Relaxed structures from a DFT study of SF4 adsorbed on bare Ge(100), with buckled dimers (p(2×2))

They can include metastable forms and reference structures, such as a clean host or a free molecule. Learned potentials proposed many of the starting structures, and made any amorphous part.

A slab (F4Ge56H16S), relaxed in r2SCAN+rVV10 with the first 32 atoms held:
77
Lattice="11.3135 0 0 0 11.3135 0 0 0 31" pbc="T T F"
H 3.683 0.842 5.007
H 9.322 0.855 5
H 4.815 1.974 5.007
H 10.459 1.992 5
H 0.855 3.665 5
H 6.498 3.683 5.007
H 1.992 4.802 5
H 7.63 4.815 5.007
H 3.665 6.511 5
H 9.34 6.498 5.007
H 4.802 7.649 5
H 10.472 7.63 5.007
H 0.842 9.34 5.007
H 6.511 9.322 5
H 1.974 10.472 5.007
H 7.649 10.459 5
Ge 2.828 0 5.938
Ge 8.485 0 5.938
Ge 0 2.828 5.938
Ge 5.657 2.828 5.938
Ge 2.828 5.657 5.938
Ge 8.485 5.657 5.938
Ge 0 8.485 5.938
Ge 5.657 8.485 5.938
Ge 1.414 1.414 7.353
Ge 7.071 1.414 7.353
Ge 4.243 4.243 7.353
Ge 9.899 4.243 7.353
Ge 1.414 7.071 7.353
Ge 7.071 7.071 7.353
Ge 4.243 9.899 7.353
Ge 9.899 9.899 7.353
Ge 11.294 0.022 8.761
Ge 8.522 2.79 8.77
Ge 2.787 2.87 8.755
Ge 0.011 5.645 8.757
Ge 5.65 5.657 8.765
Ge 2.857 8.455 8.765
Ge 8.456 8.521 8.752
Ge 5.67 11.301 8.753
Ge 4.226 1.43 10.069
Ge 7.088 4.221 10.11
Ge 9.87 7.067 10.081
Ge 1.401 9.882 10.09
Ge 4.256 7.055 10.248
Ge 7.074 9.924 10.239
Ge 9.923 1.409 10.278
Ge 1.392 4.254 10.256
Ge 2.795 0.039 11.438
Ge 5.634 2.817 11.489
Ge 8.501 5.632 11.489
Ge 11.253 8.507 11.455
Ge 11.31 2.856 11.747
Ge 2.848 5.639 11.704
Ge 5.729 8.434 11.674
Ge 8.493 11.302 11.723
Ge 4.306 10.021 12.924
Ge 1.276 7.079 12.961
Ge 1.595 1.467 13.051
Ge 7.16 1.596 13.073
Ge 4.217 4.099 13.089
Ge 9.775 4.281 13.079
Ge 7.268 7.102 13.086
Ge 9.823 9.691 13.067
Ge 6.379 4.96 13.839
Ge 5.003 0.84 13.9
Ge 2.258 9.157 13.918
Ge 0.392 10.897 14.103
Ge 10.636 6.28 14.266
Ge 3.219 2.44 14.726
Ge 8.088 3.298 14.67
Ge 8.871 8.098 14.776
F 3.704 6.975 15.45
F 11.303 5.749 15.819
S 2.484 7.951 15.842
F 0.188 11.114 15.836
F 3.374 8.751 16.922

A slab (F4Ge56H16S), relaxed in r2SCAN+rVV10 with the first 32 atoms held:
77
Lattice="11.3135 0 0 0 11.3135 0 0 0 31" pbc="T T F"
H 3.683 0.842 5.007
H 9.322 0.855 5
H 4.815 1.974 5.007
H 10.459 1.992 5
H 0.855 3.665 5
H 6.498 3.683 5.007
H 1.992 4.802 5
H 7.63 4.815 5.007
H 3.665 6.511 5
H 9.34 6.498 5.007
H 4.802 7.649 5
H 10.472 7.63 5.007
H 0.842 9.34 5.007
H 6.511 9.322 5
H 1.974 10.472 5.007
H 7.649 10.459 5
Ge 2.828 0 5.938
Ge 8.485 0 5.938
Ge 0 2.828 5.938
Ge 5.657 2.828 5.938
Ge 2.828 5.657 5.938
Ge 8.485 5.657 5.938
Ge 0 8.485 5.938
Ge 5.657 8.485 5.938
Ge 1.414 1.414 7.353
Ge 7.071 1.414 7.353
Ge 4.243 4.243 7.353
Ge 9.899 4.243 7.353
Ge 1.414 7.071 7.353
Ge 7.071 7.071 7.353
Ge 4.243 9.899 7.353
Ge 9.899 9.899 7.353
Ge 11.305 0.006 8.761
Ge 8.53 2.785 8.757
Ge 2.783 2.874 8.761
Ge 0.011 5.645 8.758
Ge 5.651 5.665 8.761
Ge 2.872 8.44 8.757
Ge 8.439 8.531 8.76
Ge 5.661 11.309 8.763
Ge 4.215 1.44 10.089
Ge 7.095 4.217 10.081
Ge 9.879 7.09 10.072
Ge 1.439 9.874 10.081
Ge 9.922 1.396 10.257
Ge 1.393 4.264 10.266
Ge 4.261 7.049 10.258
Ge 7.047 9.923 10.262
Ge 5.665 2.828 11.475
Ge 8.493 5.657 11.461
Ge 11.312 8.476 11.461
Ge 2.828 11.304 11.475
Ge 8.479 0.014 11.712
Ge 0.004 2.822 11.722
Ge 2.835 5.653 11.722
Ge 5.643 8.492 11.712
Ge 7.189 7.081 13.024
Ge 9.89 9.782 13.023
Ge 1.571 1.446 13.067
Ge 7.105 1.57 13.064
Ge 4.211 4.085 13.067
Ge 9.736 4.192 13.058
Ge 1.467 7.234 13.059
Ge 4.087 9.867 13.064
Ge 10.67 6.301 13.84
Ge 4.975 0.683 13.865
Ge 6.347 4.951 13.857
Ge 0.706 10.624 13.857
Ge 8.943 8.028 14.522
Ge 3.273 2.384 14.689
Ge 8.046 3.255 14.697
Ge 2.403 8.926 14.696
S 7.155 9.828 15.697
F 5.934 8.659 15.782
F 8.332 11.04 15.793
F 6.074 10.914 16.27
F 7.587 9.386 17.141

A slab (F4Ge56H16S), relaxed in r2SCAN+rVV10 with the first 32 atoms held:
77
Lattice="11.3135 0 0 0 11.3135 0 0 0 31" pbc="T T F"
H 3.683 0.842 5.007
H 9.322 0.855 5
H 4.815 1.974 5.007
H 10.459 1.992 5
H 0.855 3.665 5
H 6.498 3.683 5.007
H 1.992 4.802 5
H 7.63 4.815 5.007
H 3.665 6.511 5
H 9.34 6.498 5.007
H 4.802 7.649 5
H 10.472 7.63 5.007
H 0.842 9.34 5.007
H 6.511 9.322 5
H 1.974 10.472 5.007
H 7.649 10.459 5
Ge 2.828 0 5.938
Ge 8.485 0 5.938
Ge 0 2.828 5.938
Ge 5.657 2.828 5.938
Ge 2.828 5.657 5.938
Ge 8.485 5.657 5.938
Ge 0 8.485 5.938
Ge 5.657 8.485 5.938
Ge 1.414 1.414 7.353
Ge 7.071 1.414 7.353
Ge 4.243 4.243 7.353
Ge 9.899 4.243 7.353
Ge 1.414 7.071 7.353
Ge 7.071 7.071 7.353
Ge 4.243 9.899 7.353
Ge 9.899 9.899 7.353
Ge 11.3 0.013 8.753
Ge 8.514 2.793 8.752
Ge 2.8 2.859 8.765
Ge 0.006 5.657 8.765
Ge 5.646 5.669 8.757
Ge 2.87 8.444 8.756
Ge 8.448 8.524 8.77
Ge 5.677 11.291 8.761
Ge 4.256 1.432 10.089
Ge 7.101 4.247 10.081
Ge 9.882 7.093 10.11
Ge 1.432 9.885 10.069
Ge 9.898 1.391 10.238
Ge 1.401 4.26 10.248
Ge 4.266 7.061 10.257
Ge 7.048 9.905 10.279
Ge 2.863 11.277 11.439
Ge 5.717 2.808 11.454
Ge 8.47 5.683 11.49
Ge 0.023 8.498 11.488
Ge 8.478 0.013 11.723
Ge 11.243 2.88 11.674
Ge 2.809 5.675 11.704
Ge 5.661 8.459 11.747
Ge 1.354 1.297 12.926
Ge 4.38 4.236 12.962
Ge 7.147 1.624 13.065
Ge 9.704 4.213 13.085
Ge 7.196 7.034 13.081
Ge 1.44 7.216 13.087
Ge 9.813 9.72 13.073
Ge 4.063 9.848 13.05
Ge 10.592 6.356 13.838
Ge 3.403 2.158 13.924
Ge 0.655 10.478 13.9
Ge 5.267 0.416 14.103
Ge 6.334 5.034 14.265
Ge 8.885 8.019 14.67
Ge 2.438 8.876 14.725
Ge 8.099 3.217 14.774
F 1.93 4.336 15.442
F 5.48 0.192 15.834
S 3.151 3.368 15.847
F 5.664 5.559 15.819
F 2.257 2.564 16.921

A slab (F4Ge56H16S), relaxed in r2SCAN+rVV10 with the first 32 atoms held:
77
Lattice="11.3135 0 0 0 11.3135 0 0 0 31" pbc="T T F"
H 3.683 0.842 5.007
H 9.322 0.855 5
H 4.815 1.974 5.007
H 10.459 1.992 5
H 0.855 3.665 5
H 6.498 3.683 5.007
H 1.992 4.802 5
H 7.63 4.815 5.007
H 3.665 6.511 5
H 9.34 6.498 5.007
H 4.802 7.649 5
H 10.472 7.63 5.007
H 0.842 9.34 5.007
H 6.511 9.322 5
H 1.974 10.472 5.007
H 7.649 10.459 5
Ge 2.828 0 5.938
Ge 8.485 0 5.938
Ge 0 2.828 5.938
Ge 5.657 2.828 5.938
Ge 2.828 5.657 5.938
Ge 8.485 5.657 5.938
Ge 0 8.485 5.938
Ge 5.657 8.485 5.938
Ge 1.414 1.414 7.353
Ge 7.071 1.414 7.353
Ge 4.243 4.243 7.353
Ge 9.899 4.243 7.353
Ge 1.414 7.071 7.353
Ge 7.071 7.071 7.353
Ge 4.243 9.899 7.353
Ge 9.899 9.899 7.353
Ge 5.656 0.002 8.772
Ge 11.3 0.004 8.757
Ge 8.526 2.792 8.756
Ge 2.793 2.865 8.767
Ge 0.023 5.635 8.757
Ge 5.652 5.671 8.757
Ge 2.863 8.445 8.756
Ge 8.439 8.531 8.757
Ge 4.216 1.443 10.121
Ge 7.074 4.21 10.084
Ge 9.888 7.086 10.054
Ge 1.448 9.898 10.087
Ge 9.917 1.395 10.245
Ge 4.258 7.053 10.243
Ge 1.403 4.253 10.269
Ge 7.05 9.92 10.261
Ge 8.499 5.662 11.436
Ge 11.309 8.475 11.443
Ge 5.69 2.819 11.507
Ge 2.843 11.281 11.506
Ge 8.443 0.055 11.705
Ge 0.021 2.785 11.713
Ge 2.869 5.635 11.715
Ge 5.599 8.527 11.701
Ge 9.722 4.143 13.013
Ge 7.058 6.994 12.966
Ge 1.519 7.253 13.019
Ge 9.967 9.904 12.982
Ge 1.603 1.458 13.094
Ge 7.042 1.546 13.097
Ge 4.188 4.047 13.098
Ge 4.115 9.929 13.097
Ge 10.819 6.155 13.792
Ge 6.338 4.859 13.899
Ge 0.797 10.62 13.902
Ge 9.041 7.911 14.04
Ge 5.063 0.596 14.232
Ge 3.261 2.387 14.749
Ge 8.085 3.215 14.695
Ge 2.451 8.886 14.699
F 5.628 0.034 15.811
F 7.63 6.88 16.331
F 10.433 8.901 16.285
S 8.956 7.982 16.384
F 9.881 6.718 16.734

A slab (F4Ge56H16S), relaxed in r2SCAN+rVV10 with the first 32 atoms held:
77
Lattice="11.3135 0 0 0 11.3135 0 0 0 31" pbc="T T F"
H 3.683 0.842 5.007
H 9.322 0.855 5
H 4.815 1.974 5.007
H 10.459 1.992 5
H 0.855 3.665 5
H 6.498 3.683 5.007
H 1.992 4.802 5
H 7.63 4.815 5.007
H 3.665 6.511 5
H 9.34 6.498 5.007
H 4.802 7.649 5
H 10.472 7.63 5.007
H 0.842 9.34 5.007
H 6.511 9.322 5
H 1.974 10.472 5.007
H 7.649 10.459 5
Ge 2.828 0 5.938
Ge 8.485 0 5.938
Ge 0 2.828 5.938
Ge 5.657 2.828 5.938
Ge 2.828 5.657 5.938
Ge 8.485 5.657 5.938
Ge 0 8.485 5.938
Ge 5.657 8.485 5.938
Ge 1.414 1.414 7.353
Ge 7.071 1.414 7.353
Ge 4.243 4.243 7.353
Ge 9.899 4.243 7.353
Ge 1.414 7.071 7.353
Ge 7.071 7.071 7.353
Ge 4.243 9.899 7.353
Ge 9.899 9.899 7.353
Ge 11.305 0.008 8.762
Ge 8.515 2.798 8.762
Ge 2.796 2.867 8.756
Ge 0.005 5.649 8.757
Ge 5.645 5.669 8.767
Ge 2.876 8.438 8.761
Ge 8.446 8.518 8.757
Ge 5.664 11.308 8.757
Ge 4.225 1.433 10.094
Ge 7.084 4.231 10.101
Ge 9.881 7.088 10.094
Ge 1.439 9.874 10.08
Ge 9.91 1.404 10.249
Ge 1.406 4.269 10.236
Ge 7.044 9.908 10.237
Ge 4.261 7.053 10.277
Ge 5.629 2.858 11.487
Ge 8.457 5.684 11.488
Ge 0.003 8.487 11.473
Ge 2.826 11.311 11.473
Ge 0.033 2.817 11.68
Ge 2.808 5.656 11.724
Ge 5.657 8.506 11.724
Ge 8.496 11.282 11.68
Ge 7.008 1.428 13.001
Ge 9.887 4.305 13.002
Ge 1.561 1.443 13.056
Ge 4.178 4.092 13.059
Ge 7.221 7.135 13.059
Ge 1.458 7.241 13.074
Ge 9.871 9.753 13.055
Ge 4.072 9.857 13.074
Ge 0.693 10.621 13.835
Ge 4.864 0.697 13.881
Ge 10.618 6.45 13.882
Ge 6.128 5.185 14.05
Ge 7.913 3.401 14.135
Ge 3.217 2.428 14.694
Ge 8.886 8.097 14.691
Ge 2.382 8.931 14.694
F 5.819 3.101 16.24
S 7.006 4.306 16.197
F 8.211 5.493 16.245
F 6.195 5.115 17.346
F 7.791 3.519 17.372

A slab (F4Ge56H16S), relaxed in r2SCAN+rVV10 with the first 32 atoms held:
77
Lattice="11.3135 0 0 0 11.3135 0 0 0 31" pbc="T T F"
H 3.683 0.842 5.007
H 9.322 0.855 5
H 4.815 1.974 5.007
H 10.459 1.992 5
H 0.855 3.665 5
H 6.498 3.683 5.007
H 1.992 4.802 5
H 7.63 4.815 5.007
H 3.665 6.511 5
H 9.34 6.498 5.007
H 4.802 7.649 5
H 10.472 7.63 5.007
H 0.842 9.34 5.007
H 6.511 9.322 5
H 1.974 10.472 5.007
H 7.649 10.459 5
Ge 2.828 0 5.938
Ge 8.485 0 5.938
Ge 0 2.828 5.938
Ge 5.657 2.828 5.938
Ge 2.828 5.657 5.938
Ge 8.485 5.657 5.938
Ge 0 8.485 5.938
Ge 5.657 8.485 5.938
Ge 1.414 1.414 7.353
Ge 7.071 1.414 7.353
Ge 4.243 4.243 7.353
Ge 9.899 4.243 7.353
Ge 1.414 7.071 7.353
Ge 7.071 7.071 7.353
Ge 4.243 9.899 7.353
Ge 9.899 9.899 7.353
Ge 11.29 0.022 8.757
Ge 8.521 2.792 8.767
Ge 2.788 2.865 8.756
Ge 0.013 5.652 8.758
Ge 5.658 5.655 8.772
Ge 2.874 8.439 8.756
Ge 8.45 8.525 8.757
Ge 5.662 11.3 8.757
Ge 4.239 1.447 10.085
Ge 7.098 4.214 10.121
Ge 9.866 7.072 10.087
Ge 1.426 9.885 10.053
Ge 1.397 4.261 10.245
Ge 7.055 9.917 10.243
Ge 9.91 1.404 10.27
Ge 4.264 7.05 10.261
Ge 0.005 8.495 11.442
Ge 2.815 11.308 11.437
Ge 5.624 2.838 11.507
Ge 8.472 5.689 11.507
Ge 8.444 0.022 11.715
Ge 11.292 2.871 11.714
Ge 2.871 5.601 11.704
Ge 5.715 8.443 11.701
Ge 1.593 1.515 13.014
Ge 1.346 7.065 12.98
Ge 9.797 9.717 13.018
Ge 4.255 9.975 12.968
Ge 7.124 1.609 13.098
Ge 4.272 4.111 13.097
Ge 9.71 4.198 13.096
Ge 7.2 7.042 13.097
Ge 0.496 10.816 13.793
Ge 4.974 0.797 13.899
Ge 10.517 6.349 13.902
Ge 2.271 9.056 14.04
Ge 6.251 5.062 14.232
Ge 3.23 2.443 14.695
Ge 8.865 8.085 14.698
Ge 8.051 3.269 14.75
F 5.684 5.625 15.809
F 0.93 7.994 16.293
F 3.628 10.153 16.325
S 2.358 8.984 16.385
F 1.372 10.203 16.735

A slab (F4Ge56H16S), relaxed in r2SCAN+rVV10 with the first 32 atoms held:
77
Lattice="11.3135 0 0 0 11.3135 0 0 0 31" pbc="T T F"
H 3.683 0.842 5.007
H 9.322 0.855 5
H 4.815 1.974 5.007
H 10.459 1.992 5
H 0.855 3.665 5
H 6.498 3.683 5.007
H 1.992 4.802 5
H 7.63 4.815 5.007
H 3.665 6.511 5
H 9.34 6.498 5.007
H 4.802 7.649 5
H 10.472 7.63 5.007
H 0.842 9.34 5.007
H 6.511 9.322 5
H 1.974 10.472 5.007
H 7.649 10.459 5
Ge 2.828 0 5.938
Ge 8.485 0 5.938
Ge 0 2.828 5.938
Ge 5.657 2.828 5.938
Ge 2.828 5.657 5.938
Ge 8.485 5.657 5.938
Ge 0 8.485 5.938
Ge 5.657 8.485 5.938
Ge 1.414 1.414 7.353
Ge 7.071 1.414 7.353
Ge 4.243 4.243 7.353
Ge 9.899 4.243 7.353
Ge 1.414 7.071 7.353
Ge 7.071 7.071 7.353
Ge 4.243 9.899 7.353
Ge 9.899 9.899 7.353
Ge 11.307 0.008 8.761
Ge 8.529 2.783 8.757
Ge 2.783 2.874 8.759
Ge 0.004 5.653 8.763
Ge 5.649 5.663 8.761
Ge 2.874 8.441 8.757
Ge 8.44 8.53 8.762
Ge 5.669 11.302 8.758
Ge 4.224 1.434 10.072
Ge 7.096 4.218 10.081
Ge 9.873 7.098 10.09
Ge 1.438 9.874 10.08
Ge 9.917 1.391 10.257
Ge 1.39 4.266 10.261
Ge 4.264 7.051 10.258
Ge 7.049 9.92 10.266
Ge 2.838 0.001 11.46
Ge 5.656 2.819 11.462
Ge 8.486 5.647 11.474
Ge 0.01 8.485 11.476
Ge 11.299 2.834 11.711
Ge 2.821 5.669 11.712
Ge 5.66 8.477 11.722
Ge 8.492 11.308 11.722
Ge 1.529 1.419 13.021
Ge 4.23 4.122 13.024
Ge 7.124 1.577 13.059
Ge 9.744 4.209 13.063
Ge 7.226 7.098 13.066
Ge 1.449 7.226 13.066
Ge 9.864 9.739 13.069
Ge 4.08 9.848 13.057
Ge 5.014 0.643 13.841
Ge 6.359 4.962 13.857
Ge 10.632 6.339 13.866
Ge 0.687 10.603 13.857
Ge 3.282 2.366 14.52
Ge 8.06 3.268 14.697
Ge 8.926 8.037 14.69
Ge 2.389 8.912 14.697
S 1.49 4.16 15.692
F 0.276 2.987 15.79
F 2.661 5.38 15.774
F 0.405 5.245 16.263
F 1.931 3.731 17.137

A slab (F4Ge56H16S), relaxed in r2SCAN+rVV10 with the first 32 atoms held:
77
Lattice="11.3135 0 0 0 11.3135 0 0 0 31" pbc="T T F"
H 3.683 0.842 5.007
H 9.322 0.855 5
H 4.815 1.974 5.007
H 10.459 1.992 5
H 0.855 3.665 5
H 6.498 3.683 5.007
H 1.992 4.802 5
H 7.63 4.815 5.007
H 3.665 6.511 5
H 9.34 6.498 5.007
H 4.802 7.649 5
H 10.472 7.63 5.007
H 0.842 9.34 5.007
H 6.511 9.322 5
H 1.974 10.472 5.007
H 7.649 10.459 5
Ge 2.828 0 5.938
Ge 8.485 0 5.938
Ge 0 2.828 5.938
Ge 5.657 2.828 5.938
Ge 2.828 5.657 5.938
Ge 8.485 5.657 5.938
Ge 0 8.485 5.938
Ge 5.657 8.485 5.938
Ge 1.414 1.414 7.353
Ge 7.071 1.414 7.353
Ge 4.243 4.243 7.353
Ge 9.899 4.243 7.353
Ge 1.414 7.071 7.353
Ge 7.071 7.071 7.353
Ge 4.243 9.899 7.353
Ge 9.899 9.899 7.353
Ge 11.3 0.013 8.753
Ge 8.514 2.793 8.752
Ge 2.8 2.859 8.765
Ge 0.006 5.657 8.765
Ge 5.646 5.669 8.757
Ge 2.87 8.444 8.756
Ge 8.448 8.523 8.77
Ge 5.677 11.291 8.761
Ge 4.255 1.431 10.09
Ge 7.1 4.246 10.081
Ge 9.882 7.092 10.11
Ge 1.431 9.884 10.069
Ge 9.897 1.389 10.239
Ge 1.401 4.259 10.248
Ge 4.265 7.06 10.257
Ge 7.047 9.904 10.279
Ge 2.862 11.275 11.438
Ge 5.717 2.806 11.455
Ge 8.47 5.682 11.49
Ge 0.023 8.497 11.489
Ge 8.477 0.012 11.723
Ge 11.242 2.879 11.674
Ge 2.809 5.674 11.704
Ge 5.66 8.458 11.747
Ge 1.353 1.294 12.925
Ge 4.38 4.234 12.962
Ge 7.147 1.622 13.066
Ge 9.703 4.211 13.086
Ge 7.196 7.033 13.08
Ge 1.439 7.215 13.088
Ge 9.811 9.718 13.073
Ge 4.062 9.847 13.05
Ge 10.591 6.354 13.839
Ge 3.401 2.155 13.922
Ge 0.654 10.475 13.9
Ge 5.267 0.414 14.103
Ge 6.335 5.032 14.265
Ge 8.883 8.017 14.671
Ge 2.437 8.874 14.725
Ge 8.1 3.215 14.775
F 1.935 4.342 15.43
F 5.478 0.191 15.835
S 3.159 3.377 15.836
F 5.667 5.56 15.819
F 2.269 2.585 16.922
